Relaxed structures from a DFT study of these cases:
- solid Rh(C6H10O)(C5H5) (C6H10O has SMILES C=CCOCC=C); molecular crystal, 4 formula units per primitive cell, hypothetical packing copied from the Co analogue
- gaseous Rh(C6H10O)(C5H5) (C6H10O has SMILES C=CCOCC=C); 4 formula units per primitive cell, hypothetical packing copied from the Co analogue

They can include metastable forms, forms that only their symmetry keeps from distorting, and reference structures, such as a clean host or a free molecule. Many lattices were held, and may come from another functional.

The crystal (Rh(C6H10O)(C5H5)), relaxed in rev-vdW-DF2 with the lattice free:
{"group": "P2_1/c", "cell": {"a": 11.384, "b": 7.544, "c": 14.181, "beta": 127.72}, "sites": [["C", "4e", 0.0502, 0.0203, 0.7454], ["C", "4e", 0.1567, 0.1496, 0.56], ["C", "4e", 0.1573, 0.2135, 0.1298], ["C", "4e", 0.1805, 0.08, 0.8565], ["C", "4e", 0.2094, 0.7451, 0.2121], ["C", "4e", 0.2565, 0.5282, 0.4687], ["C", "4e", 0.3058, 0.0834, 0.6267], ["C", "4e", 0.3077, 0.1883, 0.236], ["C", "4e", 0.346, 0.7033, 0.3247], ["C", "4e", 0.3807, 0.748, 0.9422], ["C", "4e", 0.3995, 0.1875, 0.7339], ["H", "4e", 0.0115, 0.6146, 0.2403], ["H", "4e", 0.0371, 0.6134, 0.8185], ["H", "4e", 0.0606, 0.1017, 0.4737], ["H", "4e", 0.0613, 0.1372, 0.1063], ["H", "4e", 0.1194, 0.6945, 0.7087], ["H", "4e", 0.1932, 0.5189, 0.5042], ["H", "4e", 0.1941, 0.223, 0.8754], ["H", "4e", 0.2092, 0.7207, 0.6368], ["H", "4e", 0.3414, 0.5247, 0.0983], ["H", "4e", 0.343, 0.091, 0.3053], ["H", "4e", 0.3692, 0.0249, 0.038], ["H", "4e", 0.398, 0.6027, 0.9564], ["H", "4e", 0.4468, 0.7022, 0.3306], ["H", "4e", 0.4813, 0.6714, 0.6981], ["H", "4e", 0.4852, 0.6863, 0.516], ["O", "4e", 0.2662, 0.7143, 0.4535], ["Rh", "4e", 0.2271, 0.0331, 0.7339]]}

A free molecule (11 C, 15 H, 1 O and 1 Rh atoms), relaxed in rev-vdW-DF2:
28
pbc="F F F"
H 2.713 -0.257 -2.377
H 1.566 1.114 -2.378
H 1.552 2.536 -0.711
H 2.689 2.327 0.654
H 0.481 -2.67 -0.602
H 1.897 -1.752 0.131
H 1.884 -0.391 1.726
H 0.455 0.177 2.735
H 0.179 -0.871 -2.289
H 0.151 2.124 1.223
H -2.148 -2.159 1.824
H -2.252 0.483 2.445
H -2.226 -2.355 -0.883
H -2.53 1.887 0.145
H -2.514 0.135 -1.909
O 2.669 0.782 -0.646
C 1.954 0.271 -1.77
C 1.94 1.806 0.03
C 0.977 -1.705 -0.456
C 0.959 0.189 1.765
C 0.835 -0.678 -1.429
C 0.817 1.311 0.903
C -2.219 -1.335 1.121
C -2.274 0.058 1.443
C -2.261 -1.433 -0.306
C -2.436 0.806 0.223
C -2.428 -0.112 -0.853
Rh -0.429 -0.289 0.243

A free molecule (11 C, 15 H, 1 O and 1 Rh atoms), relaxed in rev-vdW-DF2:
28
pbc="F F F"
H 2.74 -0.265 -2.352
H 1.594 1.109 -2.371
H 1.563 2.536 -0.713
H 2.681 2.333 0.668
H 0.482 -2.665 -0.595
H 1.897 -1.752 0.148
H 1.865 -0.375 1.752
H 0.415 0.199 2.73
H 0.21 -0.875 -2.295
H 0.143 2.139 1.205
H -2.342 1.454 1.659
H -2.504 1.451 -1.055
H -2.244 -1.118 2.508
H -2.36 -1.135 -1.866
H -2.245 -2.712 0.331
O 2.677 0.782 -0.625
C 1.975 0.267 -1.756
C 1.941 1.809 0.036
C 0.982 -1.704 -0.448
C 0.938 0.204 1.769
C 0.852 -0.679 -1.425
C 0.806 1.32 0.897
C -2.319 0.575 1.017
C -2.404 0.579 -0.414
C -2.289 -0.791 1.472
C -2.334 -0.784 -0.836
C -2.29 -1.625 0.331
Rh -0.431 -0.277 0.229

A free molecule (11 C, 15 H, 1 O and 1 Rh atoms), relaxed in rev-vdW-DF2:
28
pbc="F F F"
H -0.214 -2.379 2.718
H 1.255 -2.213 1.711
H 2.449 -0.384 1.804
H 1.962 0.953 2.887
H -2.595 -0.942 0.229
H -1.928 -0.093 1.719
H -0.772 1.677 1.809
H -0.196 2.732 0.415
H -0.578 -2.389 0.141
H 1.943 1.474 0.337
H -1.055 2.421 -2.363
H 1.556 1.712 -2.234
H -2.528 0.164 -2.477
H 1.711 -0.998 -2.356
H -0.833 -1.947 -2.42
O 0.6 -0.531 2.744
C 0.307 -1.715 2.004
C 1.598 0.262 2.105
C -1.714 -0.672 0.818
C -0.115 1.777 0.942
C -0.561 -1.504 0.792
C 1.112 1.058 0.922
C -0.672 1.403 -2.368
C 0.714 1.023 -2.279
C -1.443 0.221 -2.428
C 0.801 -0.404 -2.34
C -0.541 -0.899 -2.377
Rh -0.261 0.193 -0.458
